Relaxed structures: I4/mmm In(110) on Pmn21 AgCd2GaS4(100)

4 cells of In(110) on 1 of AgCd2GaS4(100), with [1-1-1] along [001]; the film is strained by +3.9% and −0.6% in the plane and −2.7% along its normal. The learned potential PET-MAD placed the film on the substrate, for up to three pairs of terminations. DFT then relaxed up to 6 Å on each side of the interface, with the rest of the substrate held and the rest of the film rigid, and the same atoms of each slab alone.

The interface (Ag6Cd12Ga6In20S24), relaxed in r2SCAN+rVV10:
68
Lattice="6.6091 0 0 0 6.9023 0 0 0 48" pbc="T T F"
S 2.684 4.896 6.89
S 5.941 2.275 7.449
Cd 0.461 4.504 7.745
Cd 3.536 2.828 7.819
Ag 3.234 5.634 9.235
Ga 0.045 1.249 9.331
S 2.342 1.209 9.328
S 5.837 6.006 9.342
S 5.892 2.262 11.246
Cd 0.034 4.694 11.349
Cd 3.35 2.215 11.407
S 2.581 4.654 11.505
S 2.542 0.928 13.407
Ag 0.008 1.112 13.407
Ga 3.316 5.688 13.407
S 5.591 5.676 13.407
S 2.567 4.667 15.303
Cd 3.335 2.244 15.418
Cd 0.03 4.659 15.463
S 5.872 2.236 15.578
Ga 0.011 1.214 17.474
S 2.287 1.226 17.474
Ag 3.312 5.79 17.474
S 5.847 5.974 17.474
S 5.872 2.236 19.371
Cd 3.335 2.244 19.531
Cd 0.03 4.659 19.486
S 2.567 4.667 19.646
S 2.542 0.928 21.542
Ag 0.008 1.112 21.542
Ga 3.316 5.688 21.542
S 5.591 5.676 21.542
S 2.567 4.667 23.438
Cd 3.335 2.244 23.553
Cd 0.03 4.659 23.598
S 5.872 2.236 23.713
Ga 0.018 1.229 25.624
S 2.294 1.221 25.594
Ag 3.327 5.797 25.593
S 5.86 5.985 25.594
S 5.918 2.228 27.56
Cd 0.099 4.667 27.563
Cd 3.375 2.191 27.651
S 2.634 4.609 27.727
S 2.446 0.846 29.599
S 5.699 5.778 29.606
Ga 3.362 5.617 29.654
Ag 6.492 1.326 30.074
In 6.593 3.912 31.216
In 4.001 1.744 31.461
In 2.821 4.381 31.912
In 6.567 1.186 33.001
In 4.015 6.574 33.773
In 5.257 3.776 33.983
In 1.07 5.61 34.077
In 2.361 2.459 34.32
In 0.68 0.548 36.649
In 3.985 0.548 36.649
In 0.68 3.999 36.649
In 3.985 3.999 36.649
In 2.334 2.268 38.92
In 5.638 2.268 38.92
In 2.334 5.719 38.92
In 5.638 5.719 38.92
In 0.682 0.546 41.192
In 3.986 0.546 41.192
In 0.682 3.998 41.192
In 3.986 3.998 41.192

The strained slab of I4/mmm In(110) alone (In20), relaxed in r2SCAN+rVV10:
20
Lattice="6.6091 0 0 0 6.9023 0 0 0 22.4" pbc="T T F"
In 0.662 0.395 6.535
In 3.967 0.397 6.535
In 0.666 3.843 6.535
In 3.971 3.846 6.536
In 2.317 2.117 8.816
In 5.622 2.123 8.816
In 2.318 5.568 8.813
In 5.622 5.574 8.815
In 0.669 0.405 11.211
In 3.973 0.405 11.211
In 0.669 3.856 11.211
In 3.973 3.856 11.211
In 2.322 2.125 13.482
In 5.627 2.125 13.482
In 2.322 5.577 13.482
In 5.627 5.577 13.482
In 0.67 0.404 15.753
In 3.975 0.404 15.753
In 0.67 3.855 15.753
In 3.975 3.855 15.753

The interface (Ag6Cd12Ga6In20S24), relaxed in r2SCAN+rVV10:
68
Lattice="6.6091 0 0 0 6.9023 0 0 0 48" pbc="T T F"
S 2.26 1.436 6.909
S 5.91 5.937 7.005
Ga 0.283 0.88 7.636
Ag 3.529 6.31 7.617
Cd 0.031 4.655 9.038
Cd 3.299 2.227 9.061
S 5.863 2.232 9.088
S 2.572 4.667 9.291
S 2.583 0.946 11.158
Ag 0.047 1.029 11.25
S 5.599 5.622 11.161
Ga 3.32 5.684 11.185
S 2.567 4.667 13.076
Cd 3.335 2.244 13.191
Cd 0.03 4.659 13.236
S 5.872 2.236 13.351
Ga 0.011 1.214 15.247
S 2.287 1.226 15.247
Ag 3.312 5.79 15.247
S 5.847 5.974 15.247
S 5.872 2.236 17.143
Cd 3.335 2.244 17.303
Cd 0.03 4.659 17.259
S 2.567 4.667 17.419
S 2.542 0.928 19.315
Ag 0.008 1.112 19.315
Ga 3.316 5.688 19.315
S 5.591 5.676 19.315
S 2.567 4.667 21.211
Cd 3.335 2.244 21.326
Cd 0.03 4.659 21.371
S 5.872 2.236 21.486
Ga 0.011 1.214 23.383
S 2.287 1.226 23.383
Ag 3.312 5.79 23.383
S 5.847 5.974 23.383
S 5.863 2.249 25.259
Cd 0.04 4.666 25.396
Cd 3.333 2.208 25.459
S 2.573 4.634 25.522
Ag 0.039 1.046 27.337
Ga 3.327 5.654 27.41
S 2.563 0.892 27.475
S 5.596 5.634 27.471
S 2.514 4.555 29.239
Cd 3.397 2.122 29.53
S 5.929 2.113 29.532
Cd 6.525 4.575 29.566
In 2.966 5.361 31.813
In 6.21 1.792 32.063
In 2.761 1.61 32.237
In 6.154 5.515 32.192
In 4.525 3.588 34.146
In 1.244 3.618 34.153
In 1.323 0.033 34.42
In 4.618 0.175 34.387
In 2.948 1.84 36.689
In 6.252 1.84 36.689
In 2.948 5.291 36.689
In 6.252 5.291 36.689
In 1.297 0.109 38.96
In 4.601 0.109 38.96
In 1.297 3.56 38.96
In 4.601 3.56 38.96
In 2.949 1.839 41.231
In 6.254 1.839 41.231
In 2.949 5.29 41.231
In 6.254 5.29 41.231
